Relaxed structures from a DFT study of an O vacancy in amorphous InGaZnO4 of low density (5.53 g/cm³)

They can include metastable forms and reference structures, such as a clean host or a free molecule. Learned potentials proposed many of the starting structures, and made any amorphous part.

A periodic cell (Ga24In24O95Zn24, charge +2), relaxed in r2SCAN:
167
Lattice="13.157 0 0 0 13.157 0 0 0 13.157" pbc="T T T"
O 0.353 9.456 0.011
O 0.331 1.873 0.079
O 10.552 9.726 0.188
In 4.896 8.328 0.331
O 7.951 12.174 0.306
Zn 3.643 12.83 0.386
Zn 0.477 13.024 0.447
O 8.662 5.015 0.486
In 7.872 3.101 0.551
O 2.56 4.698 0.649
O 6.451 1.652 0.672
Ga 9.495 13.149 0.739
O 3.268 1.498 0.849
O 10.834 6.851 0.806
In 2.287 10.147 0.758
Zn 4.895 2.675 0.935
Zn 9.452 8.27 0.897
Ga 12.111 10.051 1.088
In 6.367 11.208 1.237
In 6.953 6.157 1.387
O 3.208 8.448 1.529
O 4.259 11.354 1.512
O 12.445 11.811 1.458
In 10.556 4.783 1.615
O 0.646 6.243 1.598
Ga 0.101 2.38 1.921
O 5.996 4.293 1.9
O 11.598 2.997 2.116
O 5.896 7.837 2.171
Zn 12.269 7.159 2.281
O 9.895 0.273 2.444
Ga 1.909 5.181 2.402
O 0.836 0.749 2.472
O 8.904 3.422 2.566
O 12.105 9.069 2.677
O 1.722 10.943 2.69
Zn 2.616 1.619 2.775
O 1.475 3.372 2.789
O 9.261 8.591 2.796
O 7.051 10.404 3.037
Zn 10.201 2.063 3.052
O 4.419 2.496 3.171
O 3.546 5.656 3.21
Ga 4.796 4.306 3.336
O 11.359 5.71 3.348
O 7.847 6.239 3.308
In 4.054 7.866 3.331
In 0.071 12.133 3.349
Zn 3.921 11.807 3.382
In 7.402 8.318 3.732
O 5.662 12.753 3.716
Ga 10.608 9.302 3.778
In 7.844 4.369 4.068
O 2.087 8.051 4.169
Ga 1.959 9.874 4.185
Ga 7.102 11.686 4.313
Zn 10.028 12.831 4.308
O 3.176 0.347 4.431
Ga 4.948 1.174 4.383
O 3.772 10.158 4.373
O 10.202 10.932 4.504
O 0.996 5.442 4.596
Ga 12.294 4.95 4.713
O 10.385 1.671 4.95
O 5.793 4.615 4.881
O 5.512 8.023 4.898
O 12.155 13.016 4.89
Zn 1.583 3.566 4.962
O 12.816 3.189 5.068
O 8.187 12.9 5.102
O 0.64 10.667 5.167
Ga 1.808 6.849 5.523
O 11.177 8.678 5.485
O 8.414 8.204 5.694
Ga 12.184 1.608 5.759
Zn 5.273 6.358 5.791
Zn 4.939 9.761 5.813
O 5.841 1.634 5.882
O 2.942 2.743 5.883
O 6.693 10.661 5.88
O 8.149 3.652 5.989
Ga 2.508 1.007 6.109
O 11.568 5.674 6.249
O 3.388 6.384 6.324
In 10.076 7.113 6.347
Zn 12.915 9.246 6.27
Zn 10.478 10.547 6.338
Zn 0.009 12.118 6.393
Zn 6.916 0.067 6.525
In 9.304 2.081 6.631
O 0.69 0.764 6.656
O 0.684 7.669 6.723
In 6.14 3.525 6.769
Ga 7.732 9.486 6.841
O 11.26 2.05 7.435
O 12.132 10.795 7.369
O 5.802 5.597 7.571
O 4.347 10.292 7.602
O 3.068 0.131 7.662
O 8.376 0.677 7.826
O 6.569 8.36 7.804
O 9.131 10.331 7.767
O 8.828 6.118 7.945
In 12.89 6.226 7.896
O 5.969 12.803 8.195
In 3.548 5.979 8.348
Ga 4.292 12.028 8.286
Ga 7.106 6.644 8.402
O 11.068 7.504 8.391
O 6.594 2.835 8.652
O 1.498 5.691 8.733
Zn 8.95 12.119 8.748
Ga 5.136 9.111 8.78
O 0.642 2.709 8.853
Ga 11.989 2.953 8.875
O 11.623 4.791 8.94
In 1.495 0.84 8.997
Ga 6.882 1.03 9.129
Ga 10.223 5.962 9.158
Zn 10.336 9.082 9.25
Zn 12.246 11.405 9.233
O 3.96 7.806 9.38
O 3.804 4.302 9.516
Zn 1.814 4.03 9.703
O 0.674 12.281 9.72
O 10.552 12.227 9.815
O 3.698 11.768 10.036
O 6.021 9.882 10.14
O 7.092 6.916 10.215
O 8.114 0.2 10.377
In 5.47 3.451 10.44
O 11.37 2.338 10.523
O 1.476 9.273 10.496
O 11.825 9.82 10.474
O 5.727 1.361 10.63
O 9.057 9.636 10.561
O 2.577 1.441 10.736
Zn 1.907 11.265 10.799
Zn 4.109 0.345 10.889
O 9.907 6.158 10.945
Ga 2.905 8.173 10.878
In 10.078 0.833 11.006
In 7.363 8.796 11.317
Ga 13.104 8.886 11.434
Zn 4.934 10.775 11.449
O 1.029 4.004 11.51
O 7.154 3.87 11.624
O 12.754 7.07 11.597
In 10.314 10.868 11.634
In 7.967 5.729 11.705
O 2.71 6.572 11.8
Zn 12.439 3.073 11.961
O 3.621 9.392 12.111
In 6.968 0.466 12.198
Ga 11.208 6.277 12.247
O 4.298 3.584 12.269
O 5.158 12.491 12.338
In 2.303 2.61 12.47
O 10.703 12.672 12.557
Ga 3.896 5.36 12.673
In 0.907 5.755 12.713
O 9.038 1.544 12.823
O 1.957 11.959 12.778
O 11.834 4.66 12.903
O 5.397 6.357 12.945
O 6.259 9.779 12.873
O 7.966 7.52 12.957

A periodic cell (Ga24In24O95Zn24, charge +2), relaxed in HSE06:
167
Lattice="13.157 0 0 0 13.157 0 0 0 13.157" pbc="T T T"
O 0.355 9.466 0.018
O 0.348 1.877 0.07
O 10.558 9.726 0.194
In 4.894 8.334 0.343
O 7.91 12.199 0.317
Zn 3.662 12.837 0.389
In 7.884 3.105 0.522
O 8.66 5.007 0.486
Zn 0.498 13.025 0.452
O 6.458 1.683 0.636
O 2.572 4.694 0.626
Ga 9.464 13.154 0.732
O 3.278 1.516 0.835
O 10.829 6.828 0.806
In 2.282 10.153 0.764
Zn 4.901 2.699 0.915
Zn 9.464 8.261 0.914
Ga 12.112 10.051 1.098
In 6.378 11.184 1.248
In 6.942 6.152 1.378
O 3.226 8.487 1.547
O 4.293 11.39 1.532
O 12.454 11.809 1.458
In 10.56 4.765 1.61
O 0.669 6.237 1.579
Ga 0.102 2.381 1.906
O 5.974 4.308 1.885
O 11.592 2.975 2.088
O 5.891 7.825 2.173
Zn 12.278 7.136 2.269
O 9.864 0.277 2.431
Ga 1.931 5.165 2.361
O 0.847 0.753 2.45
O 8.901 3.431 2.565
O 12.088 9.048 2.669
O 1.709 10.928 2.686
Zn 2.623 1.64 2.764
O 1.463 3.382 2.78
O 9.25 8.598 2.812
Zn 10.195 2.06 3.048
O 7.045 10.404 3.048
O 4.423 2.506 3.184
O 3.541 5.646 3.206
Ga 4.808 4.31 3.338
O 11.377 5.681 3.331
O 7.835 6.235 3.292
In 4.053 7.849 3.33
In 0.089 12.144 3.333
Zn 3.952 11.816 3.406
In 7.395 8.306 3.732
Ga 10.609 9.295 3.786
O 5.662 12.768 3.793
In 7.858 4.381 4.061
O 2.113 8.052 4.192
Ga 1.966 9.873 4.183
Ga 7.088 11.671 4.337
Zn 10.012 12.817 4.282
O 3.169 0.364 4.436
Ga 4.928 1.197 4.411
O 3.763 10.176 4.39
O 10.245 10.931 4.504
Ga 12.29 4.956 4.725
O 0.98 5.451 4.657
O 10.385 1.642 4.947
O 5.815 4.621 4.872
O 5.502 8.01 4.885
O 12.186 13.025 4.858
Zn 1.567 3.582 4.977
O 12.797 3.192 5.065
O 8.192 12.86 5.124
O 0.647 10.652 5.164
Ga 1.809 6.858 5.545
O 11.166 8.674 5.498
Ga 12.188 1.601 5.747
O 8.408 8.187 5.702
Zn 5.268 6.353 5.803
Zn 4.929 9.749 5.815
O 5.846 1.679 5.885
O 2.919 2.735 5.883
O 6.688 10.626 5.878
O 8.175 3.65 5.97
Ga 2.49 1.007 6.114
O 11.547 5.689 6.246
O 3.388 6.397 6.349
Zn 12.913 9.252 6.278
Zn 10.475 10.538 6.344
In 10.069 7.123 6.369
Zn 0.008 12.111 6.365
Zn 6.913 0.117 6.514
In 9.322 2.083 6.62
O 0.681 0.758 6.655
O 0.676 7.671 6.738
In 6.185 3.55 6.77
Ga 7.728 9.472 6.844
O 11.26 2.055 7.422
O 12.13 10.809 7.37
O 5.824 5.593 7.569
O 4.359 10.291 7.613
O 3.055 0.125 7.662
O 8.379 0.702 7.82
O 6.571 8.355 7.818
O 9.12 10.326 7.764
In 12.878 6.218 7.881
O 8.831 6.118 7.955
O 5.962 12.826 8.184
Ga 4.294 12.03 8.277
In 3.526 5.985 8.358
Ga 7.111 6.643 8.412
O 11.062 7.492 8.404
O 6.596 2.849 8.649
O 1.482 5.668 8.699
Zn 8.949 12.132 8.736
Ga 5.136 9.106 8.788
O 0.63 2.68 8.871
Ga 11.982 2.936 8.874
O 11.619 4.775 8.919
In 1.497 0.829 9.003
Ga 6.882 1.046 9.123
Ga 10.227 5.943 9.158
Zn 12.242 11.411 9.237
Zn 10.336 9.074 9.271
O 3.948 7.808 9.38
O 3.811 4.323 9.515
Zn 1.809 4.02 9.687
O 0.669 12.289 9.732
O 10.536 12.219 9.822
O 3.701 11.768 10.023
O 7.112 6.918 10.222
O 6.012 9.855 10.161
O 8.106 0.222 10.376
In 5.476 3.463 10.429
O 11.357 2.321 10.521
O 1.477 9.271 10.515
O 11.827 9.819 10.488
O 5.729 1.381 10.619
O 9.059 9.616 10.591
O 2.576 1.439 10.729
Zn 1.912 11.269 10.793
Zn 4.118 0.351 10.86
O 9.922 6.128 10.946
Ga 2.907 8.179 10.886
In 10.066 0.823 11.008
In 7.36 8.787 11.329
Ga 13.106 8.887 11.449
O 1.039 4.002 11.508
Zn 4.931 10.774 11.454
O 7.148 3.901 11.611
O 12.755 7.074 11.623
In 10.316 10.853 11.639
In 7.986 5.736 11.706
O 2.703 6.575 11.793
Zn 12.444 3.065 11.954
O 3.624 9.385 12.123
In 6.95 0.47 12.188
O 4.295 3.597 12.242
Ga 11.215 6.263 12.252
O 5.149 12.504 12.309
In 2.313 2.607 12.453
Ga 3.897 5.365 12.649
O 10.656 12.656 12.55
In 0.914 5.748 12.698
O 9.036 1.547 12.813
O 1.976 11.952 12.79
O 11.841 4.652 12.901
O 6.261 9.768 12.888
O 5.378 6.375 12.953
O 7.967 7.51 12.96

A periodic cell (Ga24In24O95Zn24, charge +2), relaxed in r2SCAN:
167
Lattice="13.157 0 0 0 13.157 0 0 0 13.157" pbc="T T T"
O 0.389 1.962 0.01
O 10.537 9.82 0.008
O 7.874 12.288 0.221
In 4.758 8.329 0.304
Zn 3.536 12.882 0.342
O 2.618 4.764 0.385
Zn 0.418 13.12 0.418
O 8.744 5.162 0.569
Ga 9.461 13.141 0.748
O 3.23 1.547 0.841
O 6.561 1.798 0.792
In 8.033 3.21 0.765
O 10.9 6.91 0.842
Zn 9.565 8.37 0.845
In 2.22 10.186 0.75
Zn 4.888 2.593 0.921
Ga 12.052 10.233 1.023
In 6.979 6.377 1.146
In 6.196 11.383 1.056
O 0.803 6.386 1.534
O 4.082 11.438 1.532
O 12.411 11.971 1.489
O 3.178 8.484 1.55
In 10.714 4.833 1.657
Ga 0.125 2.468 1.836
O 11.587 2.943 2.017
Ga 2.099 5.247 2.128
O 5.947 7.847 2.211
Zn 12.418 7.234 2.288
O 9.817 0.315 2.45
O 0.897 0.893 2.438
O 6.54 4.771 2.389
O 11.901 9.111 2.515
O 1.398 10.607 2.618
Zn 2.631 1.839 2.719
O 1.461 3.554 2.714
O 9.082 3.675 2.735
O 9.042 8.625 2.708
O 4.514 2.822 3.017
O 6.781 10.763 2.956
Zn 10.252 2.093 3.093
O 3.598 5.772 3.098
O 11.687 5.661 3.324
Ga 4.968 4.593 3.382
In 4.01 7.977 3.38
Zn 3.674 11.812 3.393
In 0.246 12.244 3.367
In 7.242 8.737 3.702
Ga 10.488 9.233 3.706
O 5.109 13.116 3.908
In 7.958 4.884 4.109
O 2.032 7.907 4.225
Ga 1.805 9.765 4.207
Ga 6.655 12.074 4.245
Zn 9.963 12.641 4.184
O 3.652 10.042 4.293
O 2.154 12.459 4.44
Ga 4.821 1.671 4.525
O 9.931 10.75 4.571
Ga 12.32 4.824 4.827
O 8.238 6.831 4.837
O 12.009 12.861 4.843
Zn 1.505 3.325 4.857
O 5.556 8.252 4.912
O 8.056 13.059 4.855
O 10.236 1.6 4.956
O 2.917 1.929 4.982
O 5.792 4.945 4.994
O 12.741 2.962 5.112
O 1.031 5.18 5.22
O 11.059 8.313 5.197
O 0.424 10.358 5.22
In 8.313 1.773 5.722
O 6.069 2.13 5.721
Ga 1.905 6.778 5.674
O 6.448 11.014 5.722
Ga 11.923 1.409 5.82
Zn 4.87 9.963 5.79
Ga 2.23 0.381 5.877
O 8.276 3.849 5.879
Zn 5.4 6.646 5.911
Zn 12.691 8.871 6.044
O 11.452 5.579 6.246
In 9.835 6.949 6.232
Zn 12.92 11.823 6.322
Zn 10.109 10.41 6.424
O 3.533 6.537 6.489
O 0.56 0.452 6.702
In 6.41 3.909 6.841
O 0.684 7.576 6.787
Zn 7.239 12.255 6.97
O 3.092 0.114 7.513
O 9.658 8.769 7.547
O 11.887 10.561 7.458
O 8.19 0.899 7.612
O 11.196 1.381 7.597
O 4.366 10.354 7.633
O 5.918 5.86 7.698
In 13.007 5.894 7.721
O 8.812 11.319 7.69
O 8.941 6.06 8.073
O 6.893 8.586 8.059
Ga 4.29 12.088 8.301
O 5.941 12.853 8.327
Zn 9.737 13.139 8.278
O 1.718 5.424 8.535
In 3.693 6.094 8.533
Ga 7.303 6.786 8.533
Ga 8.372 9.725 8.512
O 0.577 2.597 8.588
O 6.47 2.995 8.677
O 11.661 7.126 8.745
Zn 11.293 8.956 8.697
In 1.499 0.789 8.832
Ga 11.891 2.635 8.767
O 11.67 4.466 8.788
Ga 5.24 9.219 8.771
Ga 6.904 1.163 9.035
Ga 10.454 5.808 9.145
Zn 12.242 11.546 9.178
O 4.003 7.996 9.401
Zn 1.478 3.92 9.616
O 0.672 12.334 9.72
O 10.614 12.417 9.811
O 3.654 11.908 10.062
O 4.225 5.005 10.242
O 6.03 10.018 10.186
O 7.16 6.943 10.342
O 8.853 9.7 10.317
O 8.17 0.689 10.396
O 11.808 9.872 10.376
O 1.428 9.406 10.452
O 5.713 1.43 10.621
O 2.572 1.65 10.558
O 11.493 2.285 10.554
In 5.667 3.525 10.57
Zn 4.08 0.503 10.822
Ga 2.886 8.381 10.837
Zn 1.865 11.356 10.84
O 10.074 5.981 10.946
In 10.097 0.948 11.143
O 1.04 4.091 11.435
In 7.291 8.826 11.386
Ga 13.068 8.986 11.407
Zn 4.891 10.92 11.428
In 10.215 10.901 11.385
O 12.779 7.175 11.624
In 8.171 5.704 11.678
O 7.319 3.87 11.786
O 2.704 6.816 11.784
Zn 12.461 3.17 11.933
O 3.568 9.565 12.124
In 7.001 0.697 12.188
Ga 3.958 5.39 12.16
Ga 11.281 6.335 12.283
In 2.35 2.709 12.407
O 4.431 3.513 12.367
O 5.187 12.589 12.429
O 10.599 12.606 12.535
In 0.97 5.884 12.634
O 1.887 12.047 12.763
O 5.359 6.404 12.892
O 8.093 7.587 12.903
O 6.187 9.744 12.929
O 9.143 1.653 12.986
O 11.973 4.742 12.95
O 0.289 9.606 13.109

A periodic cell (Ga24In24O95Zn24, charge +2), relaxed in HSE06:
167
Lattice="13.157 0 0 0 13.157 0 0 0 13.157" pbc="T T T"
O 0.395 1.964 0.008
O 10.542 9.819 0.015
In 4.757 8.339 0.31
O 7.83 12.327 0.26
Zn 3.542 12.883 0.343
O 2.619 4.766 0.375
Zn 0.434 13.121 0.414
O 8.727 5.165 0.561
In 8.056 3.216 0.723
Ga 9.437 13.152 0.745
O 3.239 1.56 0.81
O 6.565 1.845 0.75
O 10.885 6.889 0.846
In 2.213 10.19 0.763
Zn 4.886 2.615 0.895
Zn 9.567 8.366 0.858
Ga 12.054 10.233 1.032
In 6.954 6.36 1.124
In 6.187 11.371 1.068
O 0.808 6.38 1.521
O 4.092 11.45 1.535
O 12.436 11.967 1.487
O 3.195 8.512 1.56
In 10.717 4.825 1.667
Ga 0.132 2.47 1.828
O 11.604 2.954 2.037
Ga 2.106 5.247 2.116
O 5.944 7.835 2.198
Zn 12.414 7.222 2.278
O 9.86 0.316 2.425
O 0.919 0.902 2.423
O 6.54 4.796 2.406
O 11.886 9.103 2.515
O 1.405 10.613 2.631
Zn 2.645 1.872 2.687
O 1.465 3.558 2.704
O 9.084 3.684 2.712
O 9.036 8.654 2.721
O 4.51 2.833 3.022
O 6.763 10.764 2.969
Zn 10.249 2.095 3.091
O 3.603 5.777 3.085
O 11.691 5.653 3.326
Ga 4.97 4.601 3.387
In 4.011 7.981 3.379
Zn 3.684 11.813 3.405
In 0.269 12.268 3.354
In 7.225 8.734 3.661
Ga 10.487 9.247 3.715
O 5.104 13.136 3.894
In 7.962 4.869 4.101
O 2.06 7.914 4.245
Ga 1.822 9.773 4.216
Ga 6.648 12.099 4.241
Zn 9.965 12.645 4.16
O 3.664 10.042 4.296
O 2.153 12.46 4.447
Ga 4.812 1.68 4.53
O 9.964 10.765 4.586
Ga 12.33 4.831 4.832
O 8.271 6.797 4.82
O 12.041 12.874 4.826
O 8.057 13.093 4.779
Zn 1.502 3.322 4.859
O 5.573 8.246 4.895
O 10.235 1.593 4.957
O 2.918 1.93 4.998
O 5.788 4.937 5
O 12.739 2.972 5.131
O 1.041 5.183 5.204
O 11.044 8.33 5.214
O 0.455 10.338 5.248
In 8.31 1.751 5.721
O 6.056 2.129 5.727
Ga 1.916 6.769 5.678
O 6.41 11.083 5.732
Ga 11.921 1.409 5.817
Zn 4.886 9.961 5.79
Ga 2.227 0.384 5.882
O 8.259 3.816 5.854
Zn 5.405 6.638 5.911
Zn 12.704 8.853 6.028
O 11.468 5.601 6.245
In 9.837 6.942 6.221
Zn 12.927 11.816 6.304
Zn 10.116 10.393 6.437
O 3.54 6.531 6.501
O 0.563 0.45 6.707
In 6.415 3.899 6.834
O 0.688 7.557 6.783
Zn 7.213 12.241 7.022
O 3.08 0.098 7.52
O 11.89 10.573 7.471
O 8.172 0.875 7.606
O 11.189 1.378 7.593
O 9.67 8.756 7.568
O 4.384 10.343 7.642
O 5.943 5.851 7.691
In 13.005 5.9 7.728
O 8.8 11.297 7.694
O 8.959 6.068 8.072
O 6.901 8.583 8.079
Ga 4.279 12.074 8.303
Zn 9.733 13.125 8.271
O 5.919 12.857 8.367
O 1.714 5.405 8.516
In 3.679 6.092 8.532
Ga 7.315 6.779 8.534
Ga 8.387 9.708 8.529
O 0.554 2.567 8.62
O 6.469 2.996 8.67
Zn 11.32 8.95 8.696
In 1.496 0.778 8.833
Ga 11.872 2.626 8.772
O 11.664 4.458 8.769
O 11.686 7.117 8.776
Ga 5.241 9.203 8.783
Ga 6.896 1.171 9.041
Ga 10.465 5.806 9.145
Zn 12.234 11.547 9.194
O 3.985 7.991 9.393
Zn 1.453 3.914 9.608
O 0.665 12.341 9.729
O 10.599 12.412 9.819
O 3.647 11.901 10.061
O 4.247 5.018 10.222
O 6.009 9.983 10.211
O 7.19 6.952 10.342
O 8.832 9.718 10.34
O 8.153 0.703 10.408
O 11.808 9.863 10.393
O 1.424 9.398 10.471
O 5.711 1.456 10.626
O 2.566 1.635 10.558
O 11.453 2.288 10.556
In 5.678 3.541 10.559
Zn 4.09 0.504 10.797
Ga 2.883 8.375 10.839
Zn 1.859 11.355 10.839
O 10.088 5.971 10.948
In 10.078 0.935 11.141
O 1.034 4.088 11.435
In 7.286 8.822 11.397
Ga 13.068 8.979 11.426
Zn 4.878 10.917 11.432
In 10.22 10.885 11.39
In 8.191 5.72 11.675
O 12.779 7.174 11.661
O 7.318 3.909 11.761
O 2.689 6.799 11.759
Zn 12.452 3.158 11.933
Ga 3.954 5.397 12.139
O 3.567 9.546 12.131
In 6.977 0.695 12.185
O 4.418 3.531 12.338
Ga 11.284 6.318 12.294
In 2.351 2.709 12.385
O 5.178 12.593 12.412
O 10.547 12.591 12.525
In 0.975 5.874 12.631
O 1.896 12.034 12.772
O 5.335 6.422 12.891
O 8.08 7.586 12.911
O 6.19 9.741 12.945
O 9.153 1.659 12.979
O 11.962 4.728 12.959
O 0.291 9.61 13.121

A periodic cell (Ga24In24O95Zn24, charge +2), relaxed in r2SCAN:
167
Lattice="13.157 0 0 0 13.157 0 0 0 13.157" pbc="T T T"
O 0.325 1.925 0.003
O 0.287 9.566 0.011
O 10.57 9.819 0.185
In 4.832 8.379 0.339
O 7.886 12.254 0.286
Zn 3.588 12.901 0.375
Zn 0.421 13.073 0.365
O 8.72 5.01 0.494
O 2.576 4.766 0.64
O 3.38 1.636 0.689
O 6.449 1.704 0.714
Zn 4.969 2.87 0.706
In 7.918 3.12 0.683
Ga 9.444 0 0.806
In 2.212 10.168 0.787
O 10.808 6.886 0.864
Zn 9.473 8.354 0.862
Ga 12.094 10.198 1.144
In 6.263 11.324 1.182
In 6.944 6.23 1.3
O 3.159 8.475 1.527
O 12.483 11.953 1.54
O 0.679 6.34 1.615
O 4.168 11.524 1.625
In 10.582 4.786 1.655
Ga 0.118 2.422 1.833
O 5.96 4.373 1.783
O 11.608 2.958 2.138
O 5.837 7.875 2.175
O 1.059 0.882 2.323
Zn 12.269 7.201 2.298
Ga 1.939 5.262 2.387
O 9.695 0.284 2.538
Zn 2.749 1.89 2.524
O 1.458 3.453 2.732
O 8.94 3.474 2.66
O 9.097 8.869 2.697
O 11.99 9.102 2.674
O 1.486 10.65 2.712
Zn 10.22 2.048 3.094
O 7.943 6.362 3.125
O 6.745 10.649 3.113
O 4.434 2.609 3.23
O 3.554 5.734 3.22
Ga 4.869 4.432 3.288
In 0.389 12.341 3.343
O 11.475 5.662 3.361
In 3.999 7.978 3.358
Zn 3.773 11.862 3.483
In 7.327 8.386 3.653
Ga 10.495 9.352 3.743
In 7.956 4.615 4.098
O 2.038 8.023 4.262
Ga 1.908 9.892 4.332
Zn 10.138 12.719 4.256
O 5.199 12.94 4.346
O 3.753 10.085 4.358
Ga 6.785 11.903 4.395
O 2.232 12.547 4.52
O 10.063 10.881 4.633
O 1.086 5.241 4.689
Ga 4.808 1.575 4.752
Zn 1.577 3.27 4.826
O 5.878 4.799 4.816
Ga 12.342 4.874 4.771
O 12.18 13.037 4.762
O 5.518 8.119 4.909
O 10.271 1.565 5.002
O 12.809 3.071 5.173
O 8.075 12.906 5.167
O 3.014 2.026 5.378
O 11.086 8.585 5.401
Ga 1.896 6.692 5.524
O 0.567 10.415 5.474
O 8.279 7.89 5.565
Ga 12.03 1.521 5.848
O 6.191 2.02 5.829
Zn 5.331 6.457 5.811
Zn 12.901 8.76 5.84
Zn 4.925 9.805 5.832
In 8.426 1.705 5.93
O 8.326 3.807 5.943
Ga 2.281 0.433 6.005
O 6.814 10.648 6.013
O 11.574 5.677 6.239
O 3.468 6.3 6.349
Zn 12.974 11.994 6.31
Zn 10.45 10.415 6.427
In 10.038 7.101 6.465
O 0.732 7.47 6.715
O 0.591 0.612 6.764
Ga 7.738 9.185 6.753
In 6.401 3.798 6.877
Zn 7.328 12.306 7.019
O 11.485 11.63 7.481
O 3.073 0.048 7.638
O 11.279 1.663 7.596
O 5.833 5.671 7.622
O 9.307 9.465 7.646
O 4.397 10.319 7.615
O 8.454 0.622 7.757
O 6.5 8.296 7.815
In 12.89 6.102 7.919
O 8.82 6.089 8.035
Zn 10.29 0.027 8.184
Ga 4.318 12.038 8.332
O 5.998 12.809 8.295
In 3.541 6.013 8.395
Ga 7.13 6.666 8.507
O 11.15 7.359 8.468
O 6.735 2.893 8.694
O 0.652 2.706 8.781
O 1.514 5.682 8.781
Ga 5.132 9.119 8.806
In 1.454 0.808 8.915
Ga 11.977 2.822 8.857
O 11.605 4.645 8.886
Ga 6.994 1.071 9.122
Ga 10.26 5.843 9.191
Zn 10.296 8.953 9.304
Zn 12.212 11.488 9.338
O 3.83 4.249 9.404
O 3.918 7.85 9.394
Zn 1.836 3.982 9.658
O 0.704 12.255 9.72
O 10.582 12.436 9.952
O 3.707 11.765 10.07
O 6.008 9.861 10.178
O 7.067 6.903 10.299
In 5.503 3.47 10.393
O 11.77 9.864 10.431
O 8.136 0.607 10.526
O 1.418 9.314 10.514
O 5.648 1.382 10.57
O 11.411 2.357 10.563
O 2.522 1.442 10.67
O 9.079 9.528 10.674
Zn 1.91 11.275 10.833
Zn 4.072 0.37 10.863
Ga 2.854 8.241 10.884
O 9.945 6.07 10.976
In 10.077 0.95 11.194
In 7.335 8.79 11.375
O 1.037 4.082 11.47
Ga 13.031 8.96 11.453
Zn 4.933 10.809 11.455
O 12.716 7.139 11.644
In 10.233 10.941 11.6
O 7.103 3.869 11.704
In 8.01 5.681 11.718
O 2.673 6.638 11.786
Zn 12.448 3.178 11.926
O 3.574 9.461 12.12
In 6.905 0.584 12.194
O 4.255 3.697 12.152
Ga 11.198 6.32 12.308
In 2.291 2.655 12.36
O 5.153 12.511 12.393
Ga 3.872 5.448 12.633
In 0.894 5.813 12.721
O 10.669 12.665 12.66
O 1.94 12 12.796
O 5.368 6.445 12.904
O 6.228 9.804 12.919
O 9.175 1.651 13.036
O 11.911 4.728 12.967
O 7.988 7.513 12.97
